Relaxed structures from a DFT study of interstitial O near the interface of amorphous Al2O3 on bixbyite In2O3(001)

They can include metastable forms and reference structures, such as a clean host or a free molecule. Learned potentials proposed many of the starting structures, and made any amorphous part.

A periodic cell (Al44In48O139, charge -2), relaxed in r2SCAN:
231
Lattice="10.1571 0 0 0 10.1571 0 0 0 26.5713" pbc="T T T"
O 9.65 3.245 0.085
O 6.539 4.161 0.053
O 8.802 6.323 0.063
O 1.552 1.401 0.21
O 3.814 9.745 0.224
O 2.13 4.79 0.518
In 2.758 8.037 0.942
In 0.239 9.978 1.045
In 5.303 0.697 1.102
In 7.896 2.751 1.077
In 0.097 4.985 1.139
In 7.623 7.846 1.114
In 2.739 2.869 1.254
In 5.342 5.526 1.254
O 6.27 9.184 2.094
O 9.291 1.298 2.157
O 1.098 6.493 2.247
O 4.248 4.135 2.272
O 3.986 6.917 2.323
O 8.709 4.17 2.528
O 6.789 6.428 2.53
O 9.044 8.75 2.501
O 1.723 9.265 2.469
O 3.708 1.416 2.557
O 6.498 1.826 2.572
O 1.388 3.672 2.749
In 7.791 0.197 3.293
In 2.627 5.342 3.269
In 5.514 7.849 3.637
In 4.932 2.735 3.749
In 9.959 2.718 3.68
In 0.45 7.861 3.658
In 2.675 0.236 3.988
In 7.781 5.288 4.056
O 6.439 3.728 4.848
O 9.096 6.866 4.834
O 4.004 8.784 4.781
O 8.715 1.311 4.9
O 1.332 1.749 4.86
O 3.645 4.201 4.914
O 1.74 6.407 4.922
O 6.78 9.252 4.857
O 6.299 6.496 5.242
O 1.25 9.164 5.247
O 4.099 1.395 5.301
O 9.196 4.083 5.291
In 0.139 0.539 6.223
In 7.774 2.74 6.235
In 2.674 2.765 6.21
In 5.204 4.945 6.228
In 0.162 5.635 6.213
In 2.669 7.822 6.217
In 7.74 7.824 6.204
In 5.22 10.009 6.207
O 6.333 1.394 7.196
O 1.255 4.089 7.228
O 4.095 6.476 7.223
O 9.175 9.155 7.196
O 1.716 1.321 7.601
O 6.781 4.159 7.573
O 8.72 6.399 7.572
O 6.404 8.783 7.638
O 3.641 9.237 7.567
O 9.106 1.76 7.667
O 4.011 3.7 7.69
O 1.336 6.854 7.678
In 7.752 0.191 8.406
In 2.672 5.274 8.439
In 0.502 2.727 8.767
In 5.558 2.727 8.769
In 4.862 7.818 8.759
In 9.937 7.808 8.766
In 2.664 0.184 9.113
In 7.765 5.268 9.094
O 6.782 1.293 9.943
O 4.011 1.746 9.938
O 9.114 3.684 9.871
O 6.409 6.843 9.854
O 1.322 8.768 9.911
O 1.715 4.144 10.006
O 3.63 6.393 9.983
O 8.712 9.229 9.958
O 6.359 4.077 10.313
O 4.075 9.16 10.337
O 1.239 1.373 10.38
O 9.194 6.449 10.351
In 5.193 0.534 11.325
In 7.782 2.715 11.269
In 0.138 4.889 11.318
In 5.238 5.61 11.287
In 2.675 7.817 11.318
In 7.731 7.795 11.298
In 0.118 9.989 11.327
In 2.674 2.688 11.355
O 4.132 4.036 12.198
O 6.279 9.13 12.241
O 9.165 1.36 12.383
O 1.24 6.421 12.372
O 6.42 1.816 12.618
O 8.744 4.112 12.622
O 6.797 6.358 12.617
O 4.021 6.862 12.702
O 9.103 8.756 12.675
O 1.679 9.178 12.683
O 3.613 1.296 12.845
O 1.366 3.647 12.779
In 7.658 0.116 13.446
In 2.737 5.263 13.436
In 4.918 2.722 13.848
In 9.99 2.7 13.908
In 0.418 7.72 13.851
In 5.52 7.712 13.946
In 7.859 5.284 14.158
In 2.566 0.043 14.299
O 3.897 4.274 14.866
O 8.926 6.947 14.881
O 6.992 8.916 14.894
O 4.166 8.997 14.99
O 5.81 1.178 15.123
O 1.048 1.39 15.084
O 6.695 3.53 15.067
O 8.672 1.089 15.214
O 9.355 4.162 15.267
O 6.11 6.115 15.273
O 2.121 6.252 15.288
O 1.133 8.892 15.478
Al 7.227 1.957 15.766
Al 8.019 8.034 15.956
Al 4.797 0.102 16.055
Al 10.142 0.126 16.105
O 3.357 1.13 16.198
Al 5.971 4.679 16.25
Al 3.08 4.894 16.342
O 1.617 3.835 16.415
Al 1.924 2.028 16.726
Al 0.036 4.706 16.694
Al 1.728 7.223 16.777
O 9.159 9.002 16.93
O 4.619 4.031 17.207
O 0.135 6.421 17.225
O 7.432 4.803 17.348
O 7.111 7.565 17.377
O 0.663 0.974 17.534
O 7.19 2.022 17.511
O 5.643 9.885 17.52
O 3.035 6.153 17.636
O 9.654 3.691 18.111
O 1.45 8.381 18.154
O 2.408 2.668 18.435
Al 7.921 3.376 18.392
Al 7.529 6.213 18.392
Al 9.829 8.038 18.388
Al 5.896 8.333 18.504
Al 6.476 0.803 18.725
Al 4.084 3.17 18.653
O 4.197 8.111 18.899
Al 0.925 3.39 19.192
O 5.995 6.401 19.191
Al 0.767 0.563 19.286
O 4.965 1.761 19.37
Al 3.845 6.34 19.36
O 8.815 6.858 19.474
Al 2.639 8.652 19.467
O 6.817 9.377 19.603
O 9.71 9.43 19.63
O 6.902 3.923 19.708
O 2.457 0.207 19.765
O 4.04 4.52 19.788
O 7.698 1.458 19.948
O 1.221 4.827 19.953
O 0.244 2.046 20.113
O 2.38 7.152 20.371
Al 6.04 5.332 20.681
Al 8.234 9.811 20.693
Al 4.035 0.93 20.823
Al 6.595 2.567 20.945
O 4.647 6.403 21.172
Al 1.522 5.859 21.271
Al 8.668 6.744 21.343
Al 9.395 2.237 21.616
O 3.214 2.42 21.575
Al 3.797 4.129 21.558
O 3.968 9.438 21.587
O 5.673 1.231 21.73
O 5.543 3.946 21.813
O 7.388 5.666 21.767
O 7.945 8.327 21.81
O 9.131 0.531 22.038
O 7.902 3.004 22.055
O 10.124 6.067 22.109
Al 4.157 7.724 22.168
O 2.567 4.988 22.405
O 1.561 0.567 22.491
O 0.377 3.183 22.564
Al 1.909 2.325 22.819
Al 7.084 4.227 23.12
O 2.66 7.938 23.058
Al 2.953 9.758 23.166
Al 0.091 0.076 23.399
Al 7.07 8.271 23.409
Al 5.804 1.093 23.489
O 5.356 7.686 23.52
Al 0.048 4.906 23.637
O 4.261 0.521 24.016
O 0.012 8.621 23.971
O 7.048 10.002 23.983
O 6.171 2.696 24.117
O 8.533 4.661 24.185
O 6.152 5.265 24.269
O 2.215 2.055 24.506
O 7.985 7.273 24.494
Al 1.741 7.967 24.639
O 0.785 6.39 24.727
O 9.619 1.143 24.76
O 1.061 4.076 24.817
O 2.166 9.672 24.769
Al 4.878 6.443 24.878
O 4.011 4.764 25.199
Al 8.08 0.378 25.356
Al 5.283 3.507 25.416
Al 2.265 5.271 25.406
Al 7.54 5.702 25.357
Al 9.547 7.66 25.393
Al 3.122 0.817 25.544
Al 0.645 2.446 25.493
O 3.174 7.018 25.525
O 4.291 2.22 26.341
O 6.017 6.804 26.301
O 8.656 9.135 26.293
O 7.064 1.194 26.493
O 0.89 8.233 26.478

A periodic cell (Al44In48O139, charge -1, net moment 1 μB), relaxed in r2SCAN:
231
Lattice="10.1571 0 0 0 10.1571 0 0 0 26.5713" pbc="T T T"
O 8.775 6.322 0.015
O 6.568 4.076 0.074
O 3.871 9.478 0.287
O 2.009 4.643 0.362
In 2.662 7.793 0.942
In 0.203 9.845 1.04
In 7.91 2.689 1.074
In 0.077 4.959 1.069
In 5.277 0.583 1.196
In 2.698 2.79 1.164
In 5.291 5.421 1.199
In 7.566 7.76 1.154
O 9.313 1.241 2.092
O 6.268 9.107 2.138
O 4.198 4.022 2.214
O 1.147 6.438 2.183
O 3.973 6.794 2.319
O 1.704 9.186 2.418
O 3.657 1.34 2.518
O 8.738 4.127 2.471
O 6.745 6.323 2.514
O 9.043 8.671 2.485
O 6.5 1.751 2.593
O 1.377 3.596 2.669
In 7.803 0.133 3.309
In 2.625 5.238 3.283
In 4.91 2.678 3.733
In 9.97 2.671 3.668
In 0.459 7.78 3.652
In 5.491 7.754 3.655
In 2.655 0.168 3.972
In 7.777 5.226 4.036
O 1.338 1.706 4.839
O 6.431 3.679 4.822
O 9.088 6.811 4.805
O 3.991 8.729 4.757
O 8.729 1.272 4.866
O 3.646 4.145 4.893
O 1.726 6.354 4.89
O 6.776 9.195 4.853
O 6.305 6.443 5.233
O 1.242 9.117 5.216
O 4.091 1.342 5.266
O 9.198 4.037 5.252
In 0.145 0.503 6.221
In 2.679 2.716 6.214
In 7.769 2.702 6.222
In 5.207 4.902 6.226
In 0.15 5.592 6.215
In 2.664 7.781 6.211
In 7.743 7.785 6.203
In 5.22 9.972 6.199
O 6.329 1.368 7.182
O 1.261 4.058 7.208
O 4.096 6.446 7.202
O 9.175 9.127 7.18
O 3.636 9.213 7.546
O 1.714 1.292 7.587
O 9.11 1.738 7.643
O 6.793 4.135 7.557
O 8.727 6.372 7.556
O 6.405 8.758 7.626
O 4.018 3.67 7.671
O 1.332 6.827 7.657
In 7.748 0.174 8.404
In 2.68 5.255 8.436
In 0.498 2.713 8.765
In 5.571 2.717 8.775
In 4.86 7.804 8.754
In 9.947 7.798 8.764
In 2.679 0.179 9.108
In 7.765 5.262 9.092
O 6.418 6.846 9.847
O 6.793 1.298 9.943
O 4.016 1.75 9.934
O 9.117 3.681 9.87
O 1.329 8.772 9.898
O 8.724 9.229 9.944
O 1.713 4.142 9.988
O 3.632 6.398 9.971
O 6.367 4.083 10.307
O 9.194 6.449 10.336
O 4.091 9.17 10.323
O 1.252 1.377 10.364
In 5.197 0.552 11.335
In 7.79 2.73 11.283
In 0.142 4.898 11.31
In 5.253 5.629 11.29
In 2.685 7.84 11.312
In 7.736 7.81 11.295
In 0.126 10.008 11.321
In 2.68 2.7 11.353
O 4.137 4.059 12.173
O 6.292 9.156 12.24
O 1.236 6.452 12.349
O 9.184 1.39 12.382
O 6.424 1.84 12.632
O 8.757 4.139 12.647
O 6.808 6.386 12.62
O 4.035 6.898 12.694
O 9.111 8.779 12.661
O 1.694 9.212 12.681
O 1.359 3.669 12.76
O 3.625 1.33 12.851
In 7.681 0.153 13.442
In 2.73 5.297 13.396
In 0.431 7.761 13.843
In 4.928 2.772 13.86
In 9.995 2.751 13.937
In 5.522 7.766 13.95
In 7.888 5.338 14.168
In 2.569 0.099 14.306
O 3.832 4.289 14.818
O 8.938 7.007 14.893
O 6.996 8.978 14.89
O 4.175 9.075 15.005
O 1.072 1.451 15.107
O 6.726 3.604 15.076
O 8.691 1.157 15.204
O 5.814 1.268 15.181
O 6.12 6.173 15.277
O 2.136 6.338 15.254
O 9.363 4.196 15.35
O 1.133 8.949 15.476
Al 7.259 2.034 15.78
Al 8.022 8.104 15.962
Al 0.001 0.212 16.125
Al 4.793 0.176 16.089
O 3.358 1.203 16.27
Al 6.058 4.759 16.28
Al 3.085 4.974 16.296
O 1.628 3.916 16.431
Al 1.715 7.341 16.72
Al 1.931 2.129 16.765
Al 0.068 4.793 16.756
O 9.156 9.093 16.929
O 4.651 4.114 17.131
O 0.157 6.523 17.232
O 7.504 4.886 17.393
O 7.101 7.633 17.374
O 7.294 2.11 17.532
O 5.641 9.941 17.55
O 0.643 1.111 17.566
O 2.974 6.206 17.622
O 1.463 8.533 18.085
O 9.784 3.935 18.343
Al 7.576 6.322 18.416
Al 9.859 8.17 18.388
O 2.45 2.816 18.484
Al 8.019 3.465 18.455
Al 4.168 3.24 18.578
Al 5.89 8.371 18.558
Al 6.518 0.867 18.711
O 4.172 8.143 18.957
Al 0.765 0.717 19.321
O 6.12 6.587 19.32
O 5.01 1.845 19.357
Al 1.093 3.577 19.417
Al 3.636 6.381 19.355
Al 2.595 8.753 19.439
O 8.874 6.977 19.465
O 6.822 9.457 19.616
O 9.708 9.574 19.609
O 6.936 3.988 19.72
O 4.254 4.614 19.67
O 2.487 0.322 19.762
O 7.715 1.526 19.966
O 0.309 2.192 20.238
O 2.214 7.234 20.245
O 1.83 4.753 20.442
Al 5.962 5.372 20.634
Al 8.232 9.912 20.683
Al 4 1.031 20.788
Al 6.552 2.624 20.918
O 4.418 6.373 21.192
Al 8.6 6.846 21.285
Al 3.681 4.222 21.408
O 3.138 2.471 21.551
Al 1.692 6.163 21.616
O 5.616 1.273 21.711
Al 9.371 2.334 21.706
O 7.324 5.753 21.748
O 3.881 9.518 21.738
O 5.472 3.983 21.777
O 7.911 8.421 21.826
O 10.079 6.182 22.029
O 9.112 0.614 22.055
O 7.829 3.043 22.081
O 1.3 9.41 22.07
Al 4.043 7.768 22.214
O 0.218 3.5 22.599
O 2.649 4.713 22.791
O 2.434 7.338 22.84
Al 1.914 2.971 22.934
Al 6.941 4.26 23.089
Al 2.741 10.117 23.052
O 1.451 1.237 23.193
Al 0.088 10.123 23.296
Al 9.947 5.039 23.448
Al 6.955 8.297 23.375
Al 5.679 1.165 23.464
O 5.232 7.742 23.541
O 4.037 0.882 24.022
O 6.867 10.017 23.995
O 6.143 2.723 24.131
O 0.04 8.507 24.056
O 8.421 4.691 24.191
O 6.092 5.372 24.186
O 7.911 7.348 24.487
Al 1.713 7.71 24.508
O 0.853 5.921 24.608
O 2.445 9.344 24.602
O 1.723 3.274 24.719
O 9.501 0.999 24.765
Al 4.84 6.409 24.894
Al 2.368 4.955 25.23
Al 7.454 5.755 25.316
Al 7.943 0.342 25.35
O 3.12 6.827 25.42
Al 0.495 2.214 25.483
O 4.162 4.646 25.493
Al 9.417 7.745 25.457
Al 3.224 0.451 25.643
Al 5.314 3.295 25.566
O 6.011 6.764 26.307
O 8.572 9.137 26.342
O 4.253 2.014 26.384
O 0.86 8.089 26.399
O 1.621 1.173 26.493
O 6.963 1.187 26.496
O 9.654 3.198 26.538

A periodic cell (Al44In48O139), relaxed in r2SCAN:
231
Lattice="10.1571 0 0 0 10.1571 0 0 0 26.5713" pbc="T T T"
O 6.509 4.039 0.121
O 1.985 4.585 0.273
O 3.597 9.421 0.59
In 2.539 7.541 0.966
In 7.918 2.718 1.118
In 0.07 4.958 1.05
In 7.568 7.78 1.114
In 0.232 9.838 1.052
In 5.376 0.644 1.236
In 2.713 2.789 1.208
In 5.348 5.418 1.26
O 9.342 1.244 2.097
O 6.287 9.119 2.14
O 4.209 4.008 2.23
O 1.135 6.398 2.182
O 3.978 6.742 2.345
O 1.704 9.129 2.408
O 3.702 1.32 2.523
O 8.757 4.15 2.478
O 6.785 6.354 2.518
O 9.061 8.661 2.45
O 6.553 1.77 2.642
O 1.386 3.609 2.664
In 7.841 0.118 3.328
In 2.65 5.206 3.345
In 9.989 2.67 3.683
In 0.455 7.772 3.668
In 5.509 7.762 3.661
In 4.926 2.667 3.768
In 2.672 0.139 3.961
In 7.788 5.23 4.054
O 1.362 1.691 4.824
O 6.445 3.683 4.829
O 9.095 6.81 4.809
O 3.998 8.715 4.754
O 8.752 1.268 4.871
O 3.66 4.123 4.916
O 1.722 6.349 4.883
O 6.791 9.189 4.853
O 6.311 6.438 5.233
O 1.252 9.108 5.208
O 4.099 1.323 5.269
O 9.209 4.03 5.251
In 0.158 0.491 6.224
In 2.689 2.689 6.231
In 7.779 2.694 6.229
In 5.223 4.897 6.246
In 0.153 5.58 6.228
In 2.668 7.772 6.217
In 7.746 7.777 6.215
In 5.227 9.96 6.207
O 6.337 1.36 7.177
O 1.267 4.04 7.203
O 4.096 6.436 7.198
O 9.182 9.116 7.175
O 3.638 9.203 7.542
O 1.716 1.275 7.584
O 9.116 1.725 7.641
O 6.8 4.121 7.559
O 8.726 6.356 7.554
O 6.405 8.748 7.627
O 4.024 3.658 7.675
O 1.334 6.813 7.65
In 7.752 0.165 8.403
In 2.68 5.238 8.436
In 0.497 2.7 8.766
In 5.57 2.699 8.779
In 4.857 7.792 8.755
In 9.945 7.783 8.764
In 2.675 0.162 9.109
In 7.765 5.245 9.096
O 6.412 6.825 9.836
O 6.788 1.279 9.943
O 4.01 1.731 9.929
O 9.111 3.662 9.867
O 1.324 8.757 9.889
O 8.718 9.212 9.936
O 1.71 4.125 9.983
O 3.628 6.382 9.964
O 6.363 4.064 10.305
O 9.188 6.435 10.332
O 4.084 9.15 10.319
O 1.246 1.361 10.357
In 5.187 0.533 11.331
In 2.674 2.679 11.348
In 7.78 2.711 11.281
In 0.133 4.878 11.303
In 5.244 5.608 11.282
In 2.675 7.82 11.303
In 7.721 7.794 11.281
In 0.114 9.996 11.309
O 4.133 4.035 12.167
O 6.277 9.135 12.234
O 1.226 6.431 12.337
O 9.172 1.371 12.377
O 6.415 1.817 12.637
O 8.745 4.121 12.639
O 6.795 6.369 12.606
O 9.089 8.768 12.645
O 4.022 6.876 12.684
O 1.676 9.19 12.665
O 3.616 1.304 12.844
O 1.348 3.648 12.75
In 7.667 0.133 13.434
In 2.724 5.272 13.377
In 0.395 7.739 13.804
In 4.914 2.742 13.859
In 9.982 2.732 13.922
In 5.507 7.751 13.932
In 7.864 5.316 14.151
In 2.556 0.066 14.286
O 3.805 4.251 14.809
O 8.911 6.989 14.875
O 6.973 8.966 14.889
O 4.151 9.041 15.002
O 1.058 1.417 15.082
O 6.708 3.577 15.082
O 8.675 1.132 15.201
O 5.794 1.242 15.201
O 2.124 6.298 15.238
O 9.333 4.171 15.337
O 6.096 6.152 15.254
O 1.099 8.909 15.448
Al 7.244 2.006 15.782
Al 7.996 8.081 15.954
Al 4.772 0.137 16.089
Al 10.131 0.182 16.096
O 3.338 1.168 16.266
Al 6.028 4.747 16.259
Al 3.049 4.939 16.279
O 1.594 3.879 16.414
Al 1.911 2.099 16.725
Al 0.048 4.783 16.723
Al 1.67 7.32 16.662
O 9.131 9.071 16.929
O 4.626 4.101 17.115
O 0.112 6.516 17.201
O 7.466 4.879 17.389
O 7.062 7.604 17.36
O 0.624 1.089 17.533
O 7.296 2.066 17.547
O 2.855 6.136 17.631
O 5.576 9.895 17.579
O 1.461 8.516 18.023
O 9.763 3.943 18.32
Al 8 3.471 18.412
Al 7.589 6.32 18.404
Al 9.864 8.139 18.364
O 2.446 2.786 18.466
Al 4.167 3.208 18.553
Al 5.854 8.3 18.574
Al 6.509 0.817 18.707
O 4.14 8.008 18.978
Al 0.754 0.711 19.271
O 5.008 1.818 19.363
Al 1.094 3.594 19.358
Al 3.377 6.24 19.387
O 6.201 6.596 19.394
Al 2.594 8.724 19.353
O 8.898 6.957 19.453
O 6.814 9.41 19.599
O 9.739 9.54 19.613
O 6.928 3.92 19.713
O 4.283 4.574 19.65
O 2.455 0.277 19.761
O 7.717 1.456 20.019
O 0.302 2.197 20.172
O 1.879 4.869 20.28
O 2.104 7.323 20.291
Al 5.94 5.321 20.593
Al 8.23 9.844 20.655
Al 3.939 1.025 20.761
Al 6.5 2.576 20.904
O 4.29 6.276 21.208
Al 8.565 6.793 21.257
Al 3.686 4.251 21.413
O 3.1 2.486 21.497
Al 9.278 2.281 21.57
Al 1.661 6.173 21.636
O 5.551 1.23 21.712
O 7.305 5.687 21.733
O 5.449 3.95 21.781
O 7.897 8.382 21.801
O 3.742 9.506 21.764
O 9.156 0.549 22.013
O 10.051 6.123 22.002
O 7.77 2.967 22.091
Al 3.992 7.731 22.191
O 0.165 3.396 22.516
O 2.519 4.683 22.717
Al 1.849 2.863 22.823
O 1.476 0.979 22.924
O 2.399 7.364 22.855
Al 6.939 4.25 23.075
Al 2.922 0.018 23.179
Al 6.938 8.31 23.343
Al 10.156 0.083 23.385
Al 9.956 4.961 23.403
Al 5.722 1.21 23.459
O 5.222 7.744 23.482
O 0.118 8.583 23.947
O 4.062 1.029 24.042
O 6.891 10.043 23.978
O 6.18 2.742 24.155
O 8.431 4.679 24.167
O 6.119 5.398 24.167
O 7.941 7.382 24.433
Al 1.762 7.727 24.531
O 1.685 3.154 24.608
O 0.859 5.877 24.555
O 2.532 9.365 24.649
O 9.508 1.06 24.77
Al 4.842 6.387 24.894
Al 2.342 4.875 25.129
O 4.125 4.598 25.331
Al 7.486 5.793 25.266
Al 7.936 0.372 25.362
O 3.136 6.821 25.44
Al 9.44 7.775 25.381
Al 0.5 2.237 25.562
Al 5.297 3.29 25.569
Al 3.341 0.464 25.704
O 4.766 9.478 26.172
O 6.033 6.723 26.297
O 0.865 8.058 26.305
O 8.614 9.16 26.295
O 4.252 2.012 26.435
O 1.63 1.177 26.52
O 7.02 1.241 26.513
O 9.631 3.226 26.544
O 8.788 6.346 26.538

A periodic cell (Al44In48O139), relaxed in r2SCAN:
231
Lattice="10.1571 0 0 0 10.1571 0 0 0 26.5713" pbc="T T T"
O 6.56 4.081 0.092
O 1.783 4.167 0.107
O 1.836 1.28 0.168
O 3.95 9.473 0.334
In 2.694 7.825 0.937
In 0.217 9.905 0.952
In 7.905 2.693 1.105
In 0.063 4.998 1.081
In 5.374 5.455 1.244
In 7.617 7.752 1.154
In 5.325 0.57 1.294
In 2.855 2.783 1.358
O 9.357 1.272 2.083
O 1.26 6.426 2.075
O 6.341 9.097 2.164
O 4.278 4.062 2.275
O 4.024 6.812 2.33
O 9.109 8.687 2.422
O 1.722 9.203 2.374
O 8.77 4.146 2.5
O 6.812 6.34 2.53
O 3.763 1.32 2.623
O 6.562 1.762 2.65
O 1.439 3.675 2.704
In 7.879 0.133 3.325
In 2.707 5.279 3.348
In 0.506 7.785 3.598
In 10.019 2.698 3.677
In 5.543 7.771 3.68
In 4.987 2.675 3.826
In 2.676 0.153 4
In 7.821 5.239 4.069
O 1.382 1.718 4.828
O 9.136 6.837 4.779
O 4.023 8.735 4.762
O 8.781 1.29 4.868
O 6.485 3.703 4.857
O 3.696 4.154 4.926
O 1.743 6.393 4.859
O 6.822 9.211 4.861
O 6.345 6.455 5.244
O 1.261 9.121 5.193
O 4.118 1.346 5.317
O 9.242 4.048 5.266
In 0.176 0.508 6.222
In 2.707 2.72 6.237
In 7.815 2.71 6.245
In 0.179 5.61 6.216
In 2.684 7.798 6.219
In 7.783 7.798 6.208
In 5.253 9.974 6.22
In 5.249 4.921 6.265
O 6.366 1.376 7.183
O 1.286 4.066 7.203
O 4.11 6.457 7.197
O 9.207 9.133 7.178
O 8.746 6.371 7.546
O 3.654 9.219 7.547
O 1.732 1.294 7.583
O 9.138 1.734 7.648
O 6.821 4.134 7.569
O 1.351 6.833 7.641
O 6.428 8.758 7.629
O 4.043 3.681 7.687
In 7.77 0.176 8.409
In 2.693 5.255 8.439
In 0.513 2.716 8.767
In 5.584 2.708 8.782
In 4.873 7.807 8.758
In 9.958 7.792 8.764
In 2.683 0.174 9.11
In 7.781 5.258 9.097
O 6.421 6.831 9.834
O 6.797 1.284 9.946
O 4.019 1.74 9.928
O 9.121 3.669 9.867
O 1.333 8.766 9.887
O 8.728 9.217 9.938
O 1.72 4.137 9.985
O 3.639 6.394 9.963
O 6.374 4.072 10.307
O 9.198 6.443 10.33
O 4.09 9.158 10.32
O 1.252 1.369 10.357
In 5.192 0.54 11.331
In 2.678 2.685 11.348
In 7.785 2.716 11.282
In 0.137 4.881 11.304
In 5.248 5.61 11.279
In 2.679 7.827 11.303
In 7.726 7.799 11.282
In 0.119 10.002 11.31
O 4.136 4.039 12.166
O 6.279 9.136 12.229
O 1.229 6.434 12.334
O 9.173 1.374 12.376
O 6.416 1.82 12.637
O 8.746 4.125 12.637
O 6.795 6.371 12.602
O 9.09 8.772 12.645
O 4.021 6.877 12.681
O 1.673 9.19 12.662
O 3.612 1.304 12.841
O 1.349 3.65 12.751
In 7.665 0.132 13.433
In 2.725 5.275 13.376
In 0.389 7.734 13.803
In 4.909 2.74 13.857
In 9.98 2.732 13.92
In 5.503 7.75 13.928
In 7.852 5.309 14.149
In 2.547 0.066 14.283
O 3.797 4.247 14.81
O 8.9 6.982 14.867
O 6.964 8.96 14.885
O 4.14 9.035 14.993
O 1.044 1.408 15.079
O 6.692 3.57 15.077
O 8.662 1.125 15.199
O 5.781 1.234 15.195
O 6.085 6.146 15.249
O 2.11 6.289 15.236
O 9.314 4.16 15.335
O 1.091 8.901 15.446
Al 7.23 1.999 15.778
Al 7.981 8.067 15.949
Al 4.758 0.129 16.082
Al 10.116 0.17 16.092
O 3.324 1.16 16.26
Al 6.006 4.738 16.253
Al 3.031 4.927 16.279
O 1.575 3.866 16.409
Al 1.894 2.086 16.724
Al 0.028 4.77 16.721
Al 1.653 7.307 16.659
O 9.117 9.056 16.918
O 4.608 4.09 17.115
O 0.091 6.503 17.195
O 7.443 4.865 17.385
O 7.046 7.593 17.357
O 0.61 1.072 17.529
O 7.269 2.055 17.541
O 2.829 6.12 17.631
O 5.552 9.878 17.572
O 1.44 8.496 18.022
O 9.738 3.928 18.313
Al 7.973 3.457 18.41
Al 7.566 6.305 18.4
Al 9.842 8.117 18.353
O 2.425 2.772 18.46
Al 4.146 3.193 18.551
Al 5.825 8.281 18.568
Al 6.478 0.802 18.701
O 4.113 7.991 18.975
Al 0.728 0.692 19.269
Al 1.07 3.581 19.348
O 4.98 1.801 19.362
Al 3.338 6.218 19.392
O 6.177 6.582 19.389
O 8.877 6.933 19.45
Al 2.57 8.706 19.352
O 4.258 4.558 19.65
O 6.78 9.394 19.593
O 9.71 9.518 19.589
O 6.901 3.909 19.71
O 2.431 0.256 19.767
O 7.682 1.44 20.007
O 0.279 2.184 20.162
O 1.851 4.868 20.259
O 2.083 7.319 20.31
Al 5.911 5.309 20.589
Al 8.202 9.816 20.633
Al 3.901 1 20.767
Al 6.465 2.559 20.896
O 4.262 6.267 21.2
Al 8.543 6.767 21.255
Al 3.662 4.242 21.41
O 3.075 2.476 21.485
Al 9.245 2.252 21.557
Al 1.635 6.158 21.649
O 5.505 1.224 21.712
O 7.268 5.678 21.74
O 5.421 3.937 21.781
O 7.861 8.354 21.79
O 3.721 9.494 21.802
O 9.146 0.509 21.954
O 10.024 6.097 22.006
O 7.74 2.944 22.079
Al 3.944 7.71 22.194
O 0.137 3.364 22.509
O 2.493 4.701 22.693
Al 1.808 2.801 22.776
O 1.443 0.921 22.878
O 2.357 7.365 22.878
Al 6.915 4.224 23.072
Al 2.886 10.14 23.228
Al 6.885 8.225 23.315
Al 10.117 0.043 23.358
Al 9.929 4.926 23.401
Al 5.658 1.186 23.453
O 5.167 7.672 23.492
O 0.09 8.552 23.947
O 6.71 9.938 23.973
O 4.043 0.971 24.115
O 8.399 4.655 24.149
O 6.15 2.707 24.152
O 6.081 5.342 24.191
O 7.914 7.33 24.411
O 9.039 1.001 24.49
O 1.817 3.102 24.517
O 0.843 5.816 24.569
Al 1.732 7.723 24.564
O 2.494 9.367 24.715
Al 4.819 6.366 24.905
Al 2.355 4.835 25.076
Al 7.466 5.739 25.283
Al 7.693 0.212 25.383
O 0.049 0.942 25.415
O 4.119 4.61 25.437
Al 9.404 7.757 25.373
O 3.097 6.791 25.463
Al 5.321 3.3 25.581
Al 3.289 0.519 25.779
Al 0.824 2.582 25.885
O 6.013 6.759 26.285
O 0.842 8.078 26.319
O 8.522 9.097 26.277
O 4.338 2.032 26.471
O 9.534 3.317 26.532
O 8.78 6.335 26.536
O 6.929 1.158 26.566
